Relaxed structures from a DFT study of the recoil ejection of W from the surface of bare W(110)

They can include metastable forms, forms that only their symmetry keeps from distorting, and reference structures, such as a clean host or a free molecule. Many lattices were held, and may come from another functional. Learned potentials proposed many of the starting structures, and made any amorphous part.

A slab (60 W atoms), relaxed in r2SCAN with the first 24 atoms held:
60
Lattice="10.4849 0 0 -3.8127 8.0879 0 0 0 22.9" pbc="T T F"
W 1.43 0.674 2
W 6.672 0.674 2
W -0.953 2.022 2
W 4.289 2.022 2
W 1.906 3.37 2
W 7.149 3.37 2
W -0.477 4.718 2
W 4.766 4.718 2
W -2.86 6.066 2
W 2.383 6.066 2
W 0 7.414 2
W 5.242 7.414 2
W 0 0 4.235
W 5.242 0 4.235
W 2.859 1.348 4.235
W 8.102 1.348 4.235
W 0.477 2.696 4.235
W 5.719 2.696 4.235
W -1.906 4.044 4.235
W 3.336 4.044 4.235
W 0.953 5.392 4.235
W 6.196 5.392 4.235
W -1.43 6.74 4.235
W 3.813 6.74 4.235
W 1.43 0.674 6.472
W 6.672 0.674 6.472
W -0.953 2.022 6.472
W 4.289 2.022 6.472
W 1.906 3.37 6.472
W 7.149 3.37 6.472
W -0.477 4.718 6.472
W 4.766 4.718 6.472
W -2.859 6.066 6.472
W 2.383 6.066 6.472
W 0 7.414 6.472
W 5.242 7.414 6.472
W -0.001 0.001 8.711
W 5.242 0.001 8.711
W 2.859 1.349 8.711
W 8.101 1.349 8.711
W 0.476 2.697 8.711
W 5.718 2.697 8.711
W -1.907 4.045 8.711
W 3.335 4.045 8.711
W 0.953 5.393 8.711
W 6.195 5.393 8.711
W -1.43 6.741 8.711
W 3.812 6.741 8.711
W 1.429 0.674 10.854
W 6.672 0.674 10.854
W -0.954 2.022 10.854
W 4.289 2.022 10.854
W 1.906 3.37 10.854
W 7.148 3.37 10.854
W -0.477 4.718 10.854
W 4.765 4.718 10.854
W -2.86 6.066 10.854
W 2.382 6.066 10.854
W 0 7.414 10.854
W 5.242 7.414 10.854
